Relaxed structures from a DFT study of interstitial H in amorphous In-Ga-Zn oxide (In:Ga:Zn = 1:3:6)

They can include metastable forms and reference structures, such as a clean host or a free molecule. Learned potentials proposed many of the starting structures, and made any amorphous part.

A periodic cell (Ga21HIn7O84Zn42, charge +1), relaxed in r2SCAN:
155
Lattice="12.3828 0 0 0 12.3828 0 0 0 12.3828" pbc="T T T"
Zn 0.194 3.871 0.156
O 0.239 1.98 0.338
O 10.601 3.88 0.253
O 0.683 7.583 0.546
O 3.81 2.932 0.603
O 2.937 5.494 0.691
Ga 1.065 9.406 0.744
O 11.659 9.952 0.726
Ga 7.716 10.06 0.755
Ga 5.065 1.65 0.901
Zn 10.464 8.43 0.912
O 9.81 6.649 0.99
Zn 11.208 11.834 0.981
O 2.449 0.064 1.152
Ga 5.395 8.742 1.213
Zn 8.036 0.479 1.285
O 9.911 0.862 1.395
O 6.861 2.078 1.365
Zn 7.496 3.914 1.36
Zn 4.629 6.046 1.388
Ga 1.179 1.266 1.704
O 7.18 8.374 1.755
O 0.278 4.924 1.948
Zn 2.353 4.21 2.05
Zn 8.158 6.554 2.017
Zn 10.742 4.304 2.147
O 6.258 5.27 2.163
Ga 0.384 6.745 2.16
O 7.786 11.167 2.217
O 1.909 9.722 2.283
O 4.757 10.173 2.39
O 12.328 0.117 2.506
Zn 3.723 11.792 2.531
O 4.72 1.142 2.642
O 4.672 7.588 2.593
O 8.866 4.381 2.712
O 1.8 2.549 2.944
O 11.425 7.789 3.001
Zn 10.672 0.958 3.291
Zn 3.27 8.768 3.32
Zn 1.077 11.163 3.334
O 1.67 7.113 3.441
Zn 6.344 10.698 3.421
Zn 6.549 1.595 3.522
O 3.62 4.55 3.586
O 10.997 2.92 3.692
Zn 6.394 7.767 3.716
Zn 3.683 2.366 3.762
Ga 5.481 4.806 3.77
O 8.339 7.068 3.938
O 2.617 12.014 4.131
Ga 9.235 3.37 4.218
Ga 10.133 7.438 4.25
O 8.402 1.712 4.392
Zn 0.458 2.993 4.411
Zn 0.568 8.385 4.422
O 5.777 3.158 4.464
Zn 2.298 5.683 4.517
O 10.132 11.937 4.503
O 6.425 12.28 4.55
O 0.274 10.204 4.753
O 6.545 9.32 4.862
O 6.014 6.088 5.007
Zn 8.306 12.125 5.005
O 3.213 9.072 5.228
O 10.35 5.946 5.287
Ga 10.989 10.587 5.286
O 10.003 8.947 5.366
Ga 2.208 0.582 5.595
O 0.58 1.425 5.564
O 3.762 1.645 5.643
O 1.105 4.465 5.592
O 8.598 3.933 5.834
In 8.079 5.934 5.791
Zn 4.933 9.503 5.95
Zn 5.244 0.285 5.999
Zn 8.138 9.292 6.02
Zn 5.066 3.04 6.282
O 2.9 6.303 6.264
O 0.294 7.709 6.286
Zn 8.168 2.126 6.47
Zn 4.806 6.292 6.498
In 11.879 5.619 6.675
O 8.411 11.14 6.736
In 2.288 8.217 6.883
O 6.337 1.715 7.066
O 7.856 7.629 7.131
O 5.218 11.074 7.116
Zn 12.266 2.023 7.216
Ga 2.35 4.65 7.181
Zn 11.079 8.557 7.18
O 11.29 10.52 7.156
O 4.298 4.433 7.364
O 4.872 8.039 7.375
O 2.221 12.326 7.372
H 7.584 4.242 7.742
O 11.378 3.684 7.757
O 7.259 5.148 7.82
Zn 0.654 11.145 7.775
O 9.366 1.54 7.878
Zn 10.045 11.977 7.903
O 10.619 6.84 8.016
O 1.763 2.994 8.11
Zn 7.006 11.057 8.059
O 1.11 5.649 8.189
Ga 6.437 7.99 8.341
O 2.075 9.758 8.295
O 12.005 0.419 8.424
Zn 3.768 11.262 8.363
Ga 2.507 1.408 8.586
Zn 8.893 6.103 8.672
O 4.205 0.944 8.852
Ga 5.911 1.509 8.883
Ga 10.085 2.83 8.994
Zn 5.516 4.687 8.984
O 7.12 9.451 9.198
In 0.365 4.205 9.474
O 5.918 6.733 9.626
O 9.328 11.271 9.57
O 6.696 12.347 9.597
O 6.303 3.057 9.698
O 9.311 4.385 9.671
Zn 11.548 7.27 9.673
O 11.139 9.073 9.824
Zn 2.615 9.34 10.145
O 1.769 0.85 10.211
Ga 12.301 0.881 10.223
O 11.568 2.58 10.187
In 9.007 9.253 10.161
O 4.072 10.794 10.292
O 8.743 7.092 10.406
Ga 8.439 0.152 10.494
O 4.252 4.958 10.481
O 2.726 7.492 10.576
Zn 7.84 3.419 10.728
Ga 4.376 6.79 10.706
O 9.046 1.845 10.785
O 11.884 5.821 10.772
Zn 11.811 10.346 11.033
O 1.559 4.304 11.213
Ga 5.799 11.391 11.175
Zn 7.057 6.623 11.358
O 11.444 12.183 11.391
O 1.51 10.25 11.508
In 9.851 5.517 11.582
Zn 1.447 6.371 11.607
In 2.842 12.066 11.567
Ga 3.317 4.135 11.767
O 4.835 0.381 11.982
O 7.753 4.876 12.034
O 7.593 11.858 11.975
Zn 10.52 1.964 12.248
O 9.15 9.442 12.222
O 6.037 9.858 12.217
O 5.34 7.187 12.261

A periodic cell (Ga21HIn7O84Zn42, charge +1), relaxed in HSE06:
155
Lattice="12.3828 0 0 0 12.3828 0 0 0 12.3828" pbc="T T T"
Zn 0.188 3.872 0.142
O 0.241 1.984 0.343
O 10.599 3.879 0.252
O 3.818 2.938 0.59
O 0.689 7.578 0.553
O 2.946 5.494 0.683
Ga 1.063 9.397 0.747
O 11.661 9.946 0.727
Ga 7.705 10.066 0.753
Ga 5.059 1.653 0.903
Zn 10.448 8.437 0.895
O 9.791 6.661 0.968
Zn 11.224 11.841 0.974
O 2.444 0.067 1.142
Ga 5.398 8.75 1.216
Zn 8.041 0.479 1.272
O 9.915 0.86 1.393
O 6.853 2.074 1.375
Zn 7.489 3.914 1.367
Zn 4.635 6.062 1.381
Ga 1.184 1.271 1.703
O 7.176 8.384 1.759
O 0.283 4.918 1.94
Zn 8.162 6.562 2.017
Zn 2.358 4.219 2.053
Zn 10.749 4.266 2.148
O 6.254 5.269 2.17
Ga 0.385 6.733 2.158
O 7.78 11.171 2.206
O 1.903 9.722 2.281
O 4.753 10.179 2.383
O 12.336 0.121 2.499
Zn 3.711 11.799 2.534
O 4.71 1.144 2.636
O 4.672 7.6 2.585
O 8.872 4.364 2.711
O 1.803 2.551 2.943
O 11.415 7.753 3.005
Zn 10.679 0.95 3.286
Zn 3.271 8.78 3.318
Zn 1.074 11.161 3.339
O 1.661 7.106 3.44
Zn 6.343 10.699 3.412
Zn 6.539 1.599 3.529
O 3.614 4.57 3.586
O 10.993 2.914 3.705
Zn 6.39 7.766 3.715
Zn 3.686 2.368 3.762
Ga 5.471 4.811 3.77
O 8.34 7.056 3.939
O 2.608 12.012 4.141
Ga 9.23 3.365 4.221
Ga 10.128 7.424 4.256
O 8.395 1.718 4.417
Zn 0.465 2.993 4.415
Zn 0.539 8.373 4.403
O 5.75 3.161 4.457
Zn 2.301 5.698 4.537
O 10.132 11.933 4.498
O 6.425 12.281 4.541
O 0.254 10.191 4.736
O 6.543 9.321 4.854
O 6.009 6.084 5.008
Zn 8.306 12.128 5.004
O 3.227 9.063 5.233
O 10.348 5.953 5.311
Ga 10.982 10.585 5.282
O 10.003 8.944 5.354
Ga 2.213 0.585 5.6
O 0.596 1.438 5.576
O 3.766 1.636 5.639
O 1.105 4.473 5.604
O 8.587 3.949 5.825
In 8.07 5.938 5.786
Zn 5.262 0.283 6.002
Zn 8.136 9.287 6.009
Zn 4.945 9.494 5.968
Zn 5.054 3.033 6.283
O 2.892 6.316 6.289
O 0.295 7.702 6.275
Zn 8.17 2.144 6.481
Zn 4.799 6.297 6.501
In 11.879 5.618 6.682
O 8.405 11.134 6.729
In 2.27 8.231 6.857
O 6.337 1.723 7.072
O 7.867 7.62 7.118
Zn 11.076 8.547 7.149
O 11.291 10.518 7.145
O 5.225 11.077 7.123
Zn 12.281 2.027 7.232
Ga 2.342 4.656 7.19
O 4.286 4.433 7.36
O 4.907 8.033 7.378
O 2.223 12.331 7.377
H 7.581 4.256 7.726
O 11.385 3.69 7.765
O 7.265 5.159 7.818
Zn 0.655 11.145 7.772
O 9.378 1.551 7.877
Zn 10.043 11.972 7.907
O 10.627 6.841 8.013
O 1.764 2.994 8.125
Zn 7.014 11.047 8.071
O 1.098 5.641 8.193
Ga 6.462 7.972 8.34
O 2.065 9.741 8.284
O 12.013 0.417 8.43
Zn 3.778 11.281 8.368
Ga 2.502 1.408 8.596
Zn 8.907 6.092 8.677
O 4.202 0.959 8.848
Ga 5.908 1.51 8.883
Ga 10.097 2.832 8.995
Zn 5.505 4.678 8.985
O 7.149 9.43 9.189
In 0.36 4.214 9.48
O 5.926 6.727 9.628
O 9.31 11.271 9.567
O 6.688 12.35 9.6
O 6.304 3.055 9.695
O 9.318 4.377 9.676
Zn 11.53 7.266 9.673
O 11.127 9.069 9.853
Zn 2.615 9.343 10.137
O 1.772 0.838 10.216
Ga 12.307 0.882 10.223
O 11.58 2.58 10.179
In 9.013 9.254 10.168
O 4.065 10.807 10.295
O 8.758 7.088 10.405
Ga 8.431 0.152 10.491
O 4.254 4.963 10.486
O 2.746 7.498 10.579
Zn 7.847 3.415 10.719
Ga 4.389 6.79 10.71
O 9.047 1.836 10.785
O 11.874 5.817 10.775
Zn 11.823 10.341 11.047
O 1.56 4.311 11.208
Ga 5.791 11.404 11.186
Zn 7.066 6.609 11.348
O 11.456 12.183 11.386
O 1.517 10.241 11.516
In 9.851 5.509 11.587
Zn 1.468 6.378 11.612
In 2.839 12.061 11.571
Ga 3.314 4.14 11.764
O 4.822 0.383 11.987
O 7.759 4.866 12.033
O 7.582 11.865 11.968
Zn 10.522 1.961 12.247
O 9.134 9.454 12.218
O 6.029 9.868 12.22
O 5.351 7.196 12.257

A periodic cell (Ga21HIn7O84Zn42, charge -1), relaxed in r2SCAN:
155
Lattice="12.3828 0 0 0 12.3828 0 0 0 12.3828" pbc="T T T"
Zn 0.276 3.884 0.161
O 10.695 3.888 0.297
O 0.314 1.996 0.361
O 6.831 2.278 0.504
O 3.637 2.836 0.498
O 0.777 7.557 0.576
Ga 5.077 1.733 0.703
O 3.004 5.476 0.679
Ga 1.141 9.374 0.741
O 11.736 9.916 0.701
Ga 7.735 10.223 0.747
Zn 10.47 8.493 0.808
O 9.937 6.732 0.945
Zn 11.258 11.779 0.926
O 2.469 0.014 1.14
Ga 5.482 8.76 1.247
Zn 8.021 0.733 1.323
O 9.974 0.771 1.291
Zn 4.684 6.044 1.407
Zn 7.534 3.848 1.547
Ga 1.233 1.243 1.714
O 7.273 8.42 1.768
Zn 2.408 4.171 2.024
O 0.366 4.927 1.988
Zn 8.322 6.6 2.051
Zn 10.84 4.37 2.174
O 6.195 5.138 2.223
Ga 0.434 6.756 2.197
O 7.731 11.347 2.186
O 1.973 9.709 2.279
O 4.82 10.203 2.429
O 12.367 0.081 2.479
O 4.838 1.235 2.495
Zn 3.82 11.838 2.466
O 4.735 7.606 2.608
O 9.013 4.722 2.67
O 8.095 2.209 2.888
O 1.822 2.522 2.971
O 11.47 7.714 3.113
Zn 10.677 0.905 3.187
Zn 3.321 8.764 3.347
Zn 1.147 11.148 3.31
O 1.716 7.153 3.481
Zn 6.423 10.782 3.461
Zn 6.456 1.594 3.61
O 10.92 2.861 3.649
O 3.567 4.563 3.599
Zn 6.438 7.771 3.744
Zn 3.711 2.343 3.771
Ga 5.419 4.806 3.839
Ga 9.093 3.356 3.97
O 8.328 7.098 4.008
O 2.658 12.105 4.055
Ga 10.126 7.388 4.321
Zn 0.407 2.983 4.394
O 10.077 11.881 4.381
O 5.626 3.13 4.52
Zn 2.269 5.678 4.544
Zn 0.548 8.389 4.465
O 6.511 12.36 4.648
O 0.304 10.239 4.748
O 6.555 9.377 4.841
O 5.961 6.111 5.025
Ga 10.994 10.608 5.244
Zn 8.384 12.323 5.245
O 3.233 9.099 5.254
H 8.896 1.494 5.373
O 10.303 5.908 5.377
O 10.045 8.957 5.36
O 8.359 3.854 5.544
Ga 2.199 0.589 5.567
O 0.563 1.43 5.571
O 1.062 4.459 5.599
O 3.76 1.622 5.675
In 8.023 5.889 5.879
Zn 8.166 9.345 5.972
Zn 4.975 9.461 5.976
Zn 5.275 0.316 6.083
O 2.921 6.283 6.283
O 0.293 7.717 6.326
Zn 5.051 3.047 6.371
Zn 4.848 6.236 6.611
Zn 8.212 2.295 6.698
In 11.849 5.61 6.729
O 8.452 11.139 6.8
In 2.309 8.195 6.885
O 6.343 1.758 7.129
O 7.877 7.754 7.058
O 11.288 10.54 7.124
O 5.241 11.061 7.118
Zn 12.23 2.069 7.22
Ga 2.349 4.64 7.201
Zn 11.043 8.557 7.2
O 2.22 12.303 7.336
O 4.273 4.416 7.441
O 4.898 8.025 7.415
Zn 0.657 11.133 7.725
O 11.322 3.681 7.824
O 7.231 5.291 7.778
Zn 10.058 11.992 7.95
O 10.564 6.83 8.033
O 9.304 1.544 8.108
O 1.734 2.972 8.098
Zn 7.011 11.041 8.08
O 1.107 5.633 8.198
Ga 6.519 7.949 8.326
O 2.083 9.749 8.285
Zn 3.769 11.24 8.339
O 12.004 0.425 8.387
Ga 2.521 1.399 8.541
Zn 8.814 5.976 8.718
O 4.218 0.931 8.8
Ga 5.917 1.533 8.933
Zn 5.774 4.705 8.975
Ga 9.992 2.815 9.231
O 7.122 9.456 9.217
In 0.317 4.214 9.485
O 9.365 11.299 9.625
O 6.709 12.35 9.596
O 5.997 6.8 9.704
Zn 11.41 7.242 9.71
O 6.325 3.034 9.803
O 9.329 4.414 9.816
O 11.136 9.078 9.79
Zn 2.691 9.298 10.113
O 1.795 0.82 10.161
Ga 12.332 0.866 10.174
In 9.001 9.277 10.17
O 11.602 2.558 10.254
O 4.091 10.763 10.252
O 8.804 7.129 10.423
Ga 8.448 0.188 10.513
O 4.378 4.951 10.481
O 2.783 7.46 10.56
Ga 4.446 6.782 10.732
O 11.908 5.837 10.798
O 9.085 1.867 10.869
Zn 11.901 10.301 10.979
Zn 7.614 3.232 11.19
O 1.589 4.339 11.171
Ga 5.812 11.387 11.153
Zn 7.12 6.648 11.414
O 11.603 12.126 11.367
O 1.572 10.189 11.49
In 2.829 12.033 11.538
In 9.844 5.48 11.627
Zn 1.457 6.381 11.566
Ga 3.353 4.16 11.715
O 4.785 0.342 11.921
O 7.572 11.912 11.98
O 7.792 4.955 12.173
O 9.174 9.578 12.223
O 6.06 9.882 12.23
Zn 10.62 1.979 12.29
O 5.373 7.211 12.308

A periodic cell (Ga21HIn7O84Zn42, charge -1), relaxed in HSE06:
155
Lattice="12.3828 0 0 0 12.3828 0 0 0 12.3828" pbc="T T T"
Zn 0.269 3.881 0.146
O 10.692 3.884 0.292
O 0.315 1.996 0.365
O 6.821 2.278 0.506
O 3.642 2.853 0.496
O 0.779 7.555 0.582
Ga 5.069 1.739 0.705
O 3.008 5.481 0.668
Ga 1.136 9.367 0.745
O 11.737 9.916 0.708
Ga 7.725 10.23 0.745
Zn 10.452 8.504 0.794
O 9.924 6.741 0.917
Zn 11.276 11.793 0.925
O 2.465 0.022 1.132
Ga 5.487 8.768 1.249
Zn 8.027 0.734 1.328
O 9.976 0.776 1.294
Zn 4.686 6.061 1.398
Zn 7.525 3.853 1.548
Ga 1.236 1.25 1.714
O 7.272 8.431 1.77
Zn 2.416 4.179 2.024
O 0.371 4.92 1.976
Zn 8.343 6.598 2.052
Zn 10.847 4.336 2.171
O 6.178 5.129 2.223
Ga 0.435 6.743 2.192
O 7.732 11.346 2.182
O 1.973 9.714 2.272
O 4.82 10.213 2.422
O 12.372 0.09 2.477
O 4.836 1.238 2.491
Zn 3.81 11.846 2.468
O 4.735 7.619 2.599
O 9.024 4.718 2.666
O 8.083 2.22 2.889
O 1.825 2.523 2.971
O 11.458 7.672 3.113
Zn 10.678 0.902 3.189
Zn 3.323 8.776 3.344
Zn 1.144 11.149 3.312
O 1.707 7.147 3.477
Zn 6.422 10.782 3.456
Zn 6.448 1.603 3.62
O 3.559 4.578 3.6
O 10.915 2.861 3.659
Zn 6.443 7.773 3.738
Zn 3.711 2.342 3.771
Ga 5.409 4.808 3.836
Ga 9.087 3.359 3.967
O 8.331 7.085 4.005
O 2.648 12.105 4.063
Ga 10.123 7.372 4.331
Zn 0.414 2.981 4.403
Zn 0.519 8.374 4.445
O 10.082 11.886 4.395
O 5.606 3.136 4.519
Zn 2.269 5.69 4.559
O 6.511 12.362 4.643
O 0.285 10.224 4.726
O 6.555 9.377 4.835
O 5.959 6.104 5.02
Ga 10.99 10.604 5.243
Zn 8.382 12.317 5.248
O 10.048 8.953 5.345
O 3.246 9.092 5.258
H 8.877 1.506 5.356
O 10.3 5.912 5.402
O 8.357 3.864 5.536
Ga 2.203 0.593 5.574
O 0.576 1.442 5.586
O 1.061 4.466 5.611
O 3.764 1.61 5.671
In 8.013 5.888 5.876
Zn 8.167 9.338 5.962
Zn 4.987 9.45 5.994
Zn 5.29 0.311 6.088
O 2.908 6.299 6.303
O 0.293 7.709 6.311
Zn 5.038 3.036 6.372
Zn 4.837 6.243 6.6
Zn 8.212 2.309 6.702
In 11.849 5.604 6.737
O 8.448 11.131 6.799
In 2.288 8.209 6.86
O 7.896 7.743 7.039
O 6.342 1.76 7.135
O 11.292 10.535 7.117
O 5.247 11.06 7.128
Zn 12.236 2.068 7.24
Ga 2.342 4.646 7.21
Zn 11.041 8.545 7.171
O 2.222 12.307 7.342
O 4.261 4.42 7.428
O 4.937 8.014 7.414
Zn 0.659 11.132 7.729
O 11.334 3.69 7.833
O 7.235 5.311 7.779
O 10.579 6.831 8.031
Zn 10.056 11.986 7.955
O 9.33 1.559 8.092
O 1.738 2.972 8.112
Zn 7.019 11.025 8.097
O 1.097 5.626 8.2
Ga 6.549 7.918 8.319
O 2.079 9.733 8.276
Zn 3.779 11.256 8.347
O 12.012 0.418 8.398
Ga 2.515 1.398 8.551
Zn 8.833 5.965 8.721
O 4.214 0.945 8.799
Ga 5.915 1.529 8.934
Zn 5.774 4.704 8.972
Ga 9.999 2.813 9.235
O 7.153 9.424 9.204
In 0.312 4.223 9.489
O 9.344 11.298 9.622
O 6.7 12.349 9.604
O 6.004 6.791 9.706
Zn 11.392 7.24 9.716
O 6.329 3.03 9.793
O 9.346 4.41 9.819
O 11.125 9.077 9.826
Zn 2.687 9.302 10.109
O 1.797 0.807 10.168
Ga 12.338 0.867 10.179
O 11.611 2.557 10.246
In 9.006 9.275 10.175
O 4.082 10.775 10.26
O 8.82 7.125 10.42
Ga 8.441 0.182 10.518
O 4.379 4.954 10.486
O 2.803 7.467 10.567
Ga 4.458 6.781 10.736
O 11.907 5.835 10.8
O 9.083 1.859 10.859
Zn 11.905 10.301 11.001
Zn 7.604 3.22 11.194
O 1.589 4.341 11.164
Ga 5.803 11.404 11.168
Zn 7.13 6.639 11.404
O 11.598 12.132 11.364
O 1.575 10.186 11.5
In 2.826 12.028 11.544
In 9.845 5.47 11.627
Zn 1.471 6.387 11.567
Ga 3.347 4.167 11.711
O 4.77 0.35 11.924
O 7.561 11.92 11.981
O 7.8 4.947 12.167
O 9.156 9.587 12.217
O 6.052 9.896 12.234
Zn 10.619 1.975 12.285
O 5.384 7.221 12.303

A periodic cell (Ga21HIn7O84Zn42, charge +1), relaxed in r2SCAN:
155
Lattice="12.3828 0 0 0 12.3828 0 0 0 12.3828" pbc="T T T"
Zn 0.193 3.847 0.178
O 0.262 1.947 0.279
O 10.614 3.879 0.27
Ga 5.179 1.568 0.603
O 0.807 7.533 0.583
Ga 1.129 9.386 0.73
O 11.699 9.855 0.659
O 6.944 2.12 0.753
O 3.129 5.088 0.81
Ga 7.745 10.048 0.791
Zn 11.216 11.722 0.851
Zn 10.496 8.373 0.96
O 2.457 0.003 1.109
O 9.896 6.563 1.074
Zn 8.033 0.503 1.323
O 9.946 0.735 1.255
Ga 5.418 8.681 1.297
Zn 7.458 3.877 1.368
Zn 4.657 5.985 1.429
Ga 1.175 1.195 1.641
O 7.196 8.299 1.872
O 0.265 4.952 1.987
Zn 8.183 6.53 2.033
Zn 10.699 4.428 2.146
Zn 2.185 4.251 2.215
O 6.244 5.179 2.205
Ga 0.4 6.779 2.21
O 7.779 11.164 2.246
O 1.899 9.661 2.317
O 12.341 0.007 2.398
O 4.779 1.314 2.433
Zn 3.815 11.831 2.404
O 4.752 10.15 2.456
O 4.65 7.539 2.628
O 8.825 4.377 2.72
O 1.742 2.492 2.903
O 11.439 7.824 3.042
Zn 10.695 0.842 3.124
Zn 1.15 11.165 3.311
Zn 3.308 8.785 3.355
O 8.348 1.476 3.534
Zn 6.398 1.578 3.525
O 1.686 7.09 3.5
Zn 6.35 10.686 3.452
O 11.008 2.821 3.553
Zn 3.585 2.255 3.693
O 3.59 4.417 3.693
Ga 5.433 4.756 3.801
Zn 6.425 7.716 3.778
Ga 9.186 3.04 3.963
O 8.385 7.01 3.975
O 2.661 12.162 4.017
Ga 10.159 7.451 4.313
Zn 0.394 2.979 4.408
O 5.956 3.187 4.545
Zn 0.633 8.434 4.457
Zn 2.339 5.681 4.58
O 10.168 12.03 4.559
O 6.368 12.294 4.572
O 0.294 10.258 4.747
O 6.539 9.307 4.889
Zn 8.301 12.254 4.878
O 6.021 6.07 4.971
O 10.407 5.884 5.247
O 3.203 9.117 5.26
Ga 11.003 10.625 5.281
O 9.975 8.987 5.385
In 8.195 5.535 5.506
Ga 2.231 0.6 5.57
O 0.606 1.446 5.583
O 3.802 1.659 5.601
O 8.711 3.541 5.646
O 1.114 4.457 5.607
Zn 4.932 9.541 5.971
Zn 8.128 9.503 5.996
Zn 5.263 0.286 6.072
Zn 5.07 3.06 6.265
O 3.016 6.295 6.293
O 0.323 7.723 6.303
Zn 4.978 6.332 6.588
In 11.91 5.627 6.685
O 8.39 11.338 6.689
Zn 8.101 2.262 6.874
In 2.341 8.189 6.927
O 6.292 1.726 7.125
O 11.305 10.538 7.144
Zn 12.236 2.049 7.214
Ga 2.409 4.668 7.203
Zn 11.103 8.587 7.212
O 5.283 11.075 7.174
O 2.279 12.329 7.336
O 4.374 4.442 7.401
O 7.474 5.836 7.41
H 7.705 7.37 7.364
O 4.776 8.12 7.463
O 7.741 8.359 7.608
O 11.375 3.703 7.808
Zn 0.683 11.156 7.756
Zn 10.078 11.988 7.887
O 9.42 1.541 7.995
O 10.584 6.839 7.955
O 1.808 3.018 8.126
Zn 7.114 11.219 8.143
O 1.155 5.662 8.195
O 2.051 9.761 8.294
O 12.021 0.427 8.384
Zn 3.775 11.25 8.356
Ga 2.507 1.406 8.576
Zn 8.907 5.974 8.679
Ga 6.154 8.351 8.657
O 4.195 0.966 8.952
Ga 5.872 1.602 8.963
Zn 5.506 4.764 9.013
Ga 10.097 2.824 9.127
O 9.172 11.234 9.448
In 0.383 4.207 9.465
O 6.733 0.124 9.646
O 6.434 3.197 9.586
Zn 11.407 7.281 9.646
O 6.779 9.793 9.638
O 5.848 6.808 9.674
O 9.296 4.375 9.752
O 11.069 9.096 9.764
Zn 2.619 9.347 10.147
O 1.757 0.755 10.151
Ga 12.306 0.838 10.206
O 11.628 2.566 10.216
In 8.944 9.276 10.214
O 4.078 10.73 10.234
O 8.723 7.114 10.389
Ga 8.462 0.15 10.527
O 4.208 4.941 10.486
O 2.691 7.491 10.6
O 11.832 5.852 10.731
O 9.096 1.844 10.793
Ga 4.312 6.741 10.799
Zn 7.809 3.358 10.89
Zn 11.934 10.262 10.968
Ga 5.904 11.085 11.046
O 1.521 4.389 11.241
O 11.4 12.083 11.268
Zn 7.042 6.649 11.374
Zn 1.309 6.402 11.479
O 1.539 10.248 11.507
In 2.999 12.184 11.516
In 9.829 5.517 11.605
Ga 3.283 3.972 11.707
O 7.695 11.689 11.953
O 3.771 2.315 12.105
O 7.751 4.933 12.071
O 4.995 12.328 12.144
Zn 10.552 1.962 12.263
O 5.313 7.121 12.319
O 9.142 9.302 12.285
O 6.089 9.699 12.302

A periodic cell (Ga21HIn7O84Zn42, charge +1), relaxed in HSE06:
155
Lattice="12.3828 0 0 0 12.3828 0 0 0 12.3828" pbc="T T T"
Zn 0.186 3.839 0.16
O 0.263 1.945 0.293
O 10.61 3.875 0.256
Ga 5.156 1.556 0.624
O 0.779 7.532 0.586
Ga 1.117 9.373 0.737
O 11.698 9.865 0.67
O 6.915 2.098 0.825
O 3.097 5.148 0.801
Ga 7.73 10.053 0.782
Zn 10.48 8.39 0.936
Zn 11.243 11.748 0.86
O 9.882 6.584 1.036
O 2.453 12.376 1.11
Zn 8.037 0.491 1.303
O 9.945 0.741 1.258
Zn 7.45 3.877 1.348
Ga 5.424 8.683 1.304
Zn 4.655 5.999 1.425
Ga 1.193 1.204 1.646
O 7.198 8.303 1.867
O 0.263 4.939 1.976
Zn 8.199 6.531 2.03
Zn 10.713 4.367 2.142
Zn 2.194 4.264 2.209
O 6.235 5.175 2.196
Ga 0.389 6.76 2.203
O 7.776 11.16 2.233
O 1.89 9.657 2.314
O 12.349 0.031 2.407
O 4.767 1.275 2.446
Zn 3.794 11.829 2.439
O 4.751 10.151 2.455
O 4.658 7.546 2.629
O 8.832 4.366 2.698
O 1.766 2.497 2.904
O 11.43 7.793 3.043
Zn 10.684 0.845 3.131
Zn 3.313 8.798 3.347
Zn 1.132 11.159 3.315
Zn 6.356 10.675 3.446
Zn 6.41 1.557 3.509
O 1.674 7.074 3.485
O 8.361 1.481 3.572
O 11.001 2.826 3.575
Zn 3.623 2.288 3.7
O 3.588 4.452 3.678
Ga 5.435 4.76 3.792
Zn 6.429 7.709 3.773
Ga 9.177 3.056 3.964
O 8.393 6.997 3.97
O 2.643 12.128 4.046
Ga 10.16 7.441 4.315
Zn 0.411 2.971 4.405
Zn 0.611 8.415 4.429
O 5.88 3.158 4.505
Zn 2.343 5.698 4.595
O 10.17 12.01 4.551
O 6.378 12.281 4.568
O 0.274 10.233 4.733
O 6.549 9.297 4.885
Zn 8.309 12.25 4.882
O 6.028 6.052 4.973
O 10.407 5.892 5.27
O 3.222 9.101 5.257
Ga 10.998 10.614 5.279
O 9.977 8.975 5.383
In 8.205 5.562 5.516
Ga 2.233 0.601 5.577
O 0.618 1.457 5.595
O 3.798 1.646 5.602
O 8.658 3.568 5.625
O 1.119 4.463 5.617
Zn 4.947 9.531 5.981
Zn 8.13 9.496 6.002
Zn 5.279 0.289 6.065
Zn 5.061 3.049 6.262
O 3.01 6.305 6.312
O 0.331 7.71 6.285
Zn 4.97 6.34 6.579
In 11.919 5.627 6.689
O 8.394 11.331 6.691
Zn 8.115 2.288 6.884
In 2.331 8.2 6.897
O 6.305 1.739 7.119
O 11.306 10.536 7.137
Zn 12.253 2.047 7.232
Ga 2.398 4.668 7.203
Zn 11.115 8.578 7.181
O 5.285 11.078 7.169
O 2.274 12.332 7.344
O 4.36 4.441 7.39
O 7.516 5.882 7.402
H 7.726 7.382 7.386
O 4.803 8.118 7.463
O 7.755 8.372 7.625
O 11.389 3.709 7.814
Zn 0.683 11.155 7.753
Zn 10.076 11.981 7.895
O 9.444 1.556 7.981
O 10.614 6.843 7.957
O 1.81 3.014 8.143
Zn 7.111 11.205 8.142
O 1.149 5.654 8.195
O 2.034 9.736 8.278
O 12.034 0.425 8.402
Zn 3.789 11.274 8.357
Ga 2.504 1.402 8.589
Zn 8.936 5.984 8.68
Ga 6.168 8.343 8.662
O 4.2 0.977 8.913
Ga 5.876 1.596 8.949
Zn 5.445 4.735 9.03
Ga 10.122 2.824 9.123
In 0.385 4.217 9.467
O 9.173 11.234 9.46
O 6.735 0.124 9.627
O 6.416 3.191 9.582
O 6.779 9.787 9.649
O 9.314 4.372 9.741
O 5.843 6.807 9.677
Zn 11.409 7.287 9.651
O 11.06 9.095 9.798
Zn 2.602 9.334 10.124
O 1.778 0.745 10.17
Ga 12.328 0.845 10.215
O 11.645 2.567 10.211
In 8.944 9.278 10.212
O 4.067 10.718 10.226
O 8.735 7.117 10.387
Ga 8.448 0.15 10.519
O 4.199 4.957 10.508
O 2.699 7.492 10.617
O 11.832 5.851 10.732
O 9.093 1.838 10.782
Zn 7.828 3.376 10.836
Ga 4.32 6.755 10.81
Zn 11.919 10.269 10.992
Ga 5.894 11.089 11.045
O 1.518 4.388 11.236
O 11.423 12.099 11.279
Zn 7.048 6.636 11.358
Zn 1.32 6.398 11.495
O 1.542 10.229 11.515
In 2.97 12.112 11.531
In 9.836 5.515 11.604
Ga 3.275 4 11.73
O 7.672 11.699 11.94
O 7.761 4.922 12.051
O 4.966 12.365 12.08
O 3.76 2.376 12.201
Zn 10.549 1.956 12.255
O 5.326 7.132 12.318
O 9.126 9.326 12.271
O 6.068 9.722 12.316
